Relaxed surfaces of Cr3RbO8 (P-3)

Miller indices refer to the conventional cell with roughly a = 5.2 Å, c = 7.8 Å. A slab's termination, or an adsorbate's site, needn't be the most stable one. Unless it was free, the lattice is the bulk crystal's, which may come from another functional.

A (0001) slab (12 Cr, 32 O and 4 Rb atoms, net moment 12 μB), relaxed in r2SCAN:
48
Lattice="5.1946 0 0 0 8.9973 0 0 0 31.4034" pbc="T T F"
Rb 0.001 0.01 8.246
O 2.598 1.34 8.575
O 0.024 6.15 8.551
Cr 0.002 6.026 10.146
Cr 2.605 1.479 10.185
O 2.142 2.991 10.633
O 4.127 4.861 10.625
O 4.137 1.148 10.718
O 1.527 5.67 10.676
O 4.73 7.519 10.724
O 1.534 0.352 10.757
Cr 2.605 4.509 11.763
Cr 5.191 8.988 11.892
O 3.679 3.36 12.915
O 1.094 4.133 12.931
O 3.056 5.988 12.943
O 0.457 1.486 13.028
O 1.052 7.84 13.026
O 3.66 8.647 13.017
Cr 0.003 3.017 13.474
Cr 2.596 7.474 13.508
O 5.175 3.073 15.076
O 2.611 7.432 15.107
Rb 5.193 0.021 15.723
Rb 2.599 4.478 15.681
O 2.617 1.426 16.327
O 5.181 6.064 16.297
Cr 2.594 1.482 17.929
Cr 0.001 6.022 17.896
O 2.141 3.013 18.375
O 4.132 4.849 18.387
O 1.545 5.656 18.378
O 1.503 0.365 18.472
O 4.112 1.138 18.488
O 4.736 7.508 18.46
Cr 2.601 4.508 19.512
Cr 5.187 8.987 19.64
O 1.063 4.147 20.647
O 3.654 3.351 20.685
O 3.062 5.977 20.679
O 1.07 7.826 20.728
O 0.455 1.507 20.77
O 3.665 8.635 20.778
Cr 5.187 3.02 21.218
Cr 2.595 7.47 21.257
O 5.194 3.159 22.828
O 2.573 7.346 22.852
Rb 2.596 4.489 23.157

A (0001) slab (6 Cr, 16 O and 2 Rb atoms, net moment 6 μB), relaxed in r2SCAN with the first 11 atoms held:
24
Lattice="5.1946 0 0 -2.5973 4.4987 0 0 0 30.7919" pbc="T T F"
O 0.458 1.493 12.974
O -1.533 3.356 12.974
O 1.075 4.149 12.974
Cr 0 2.999 13.489
O 0 2.999 15.09
Rb 0 0 15.702
O 2.597 1.5 16.313
Cr 2.597 1.5 17.915
O 1.522 0.35 18.429
O 4.13 1.143 18.429
O 2.14 3.006 18.429
Rb 0 0 8.325
O 2.597 1.5 8.494
Cr 2.597 1.5 10.154
O 1.526 0.33 10.662
O 4.146 1.156 10.662
O 2.12 3.012 10.662
Cr 0 0 11.851
Cr 0 0 19.623
O 0.464 1.491 20.651
O -1.538 3.352 20.651
O 1.074 4.155 20.651
Cr 0 2.999 21.204
O 0 2.999 22.764

A (01-12) slab (12 Cr, 32 O and 4 Rb atoms, net moment 12 μB), relaxed in r2SCAN with the first 20 atoms held:
48
Lattice="5.1946 0 0 0 11.8761 0 0 0 27.6977" pbc="T T F"
O 1.075 4.423 11.739
Cr 0 5.63 12.1
O 3.661 5.024 12.257
Cr 2.597 3.408 12.381
Rb 0 9.346 12.381
O 1.533 1.793 12.505
Cr 0 1.187 12.662
O 4.119 2.393 13.022
O 0.458 6.435 13.473
O 2.597 10.083 13.823
O 0 0.141 13.875
O 2.14 3.79 14.225
O 3.673 7.831 14.676
Cr 2.597 9.038 15.036
O 1.064 8.432 15.193
Rb 2.597 0.878 15.317
Cr 0 6.816 15.317
O 4.13 5.201 15.441
Cr 2.597 4.595 15.598
O 1.522 5.802 15.958
O 2.534 3.405 8.019
O 2.222 8.722 8.367
O 3.729 1.126 8.723
Cr 2.598 2.279 9.136
O 1.097 1.593 9.295
O 4.109 10.382 9.285
Cr 5.119 0.076 9.514
Rb 2.576 6.071 9.5
Cr 2.601 9.673 9.585
O 1.451 10.867 9.827
O 3.049 3.018 10.561
O 0.002 6.663 10.869
O 2.693 8.763 10.919
O 4.712 0.353 11.292
O 3.08 9.871 16.406
O 5.099 1.462 16.778
O 2.596 3.562 16.828
O 4.742 7.207 17.136
O 1.146 11.234 17.871
Cr 5.191 0.552 18.113
Rb 0.021 4.153 18.198
Cr 2.673 10.149 18.184
O 1.5 8.632 18.403
O 3.683 11.719 18.413
Cr 5.194 7.946 18.562
O 4.063 9.098 18.974
O 0.375 1.503 19.331
O 0.064 6.82 19.678
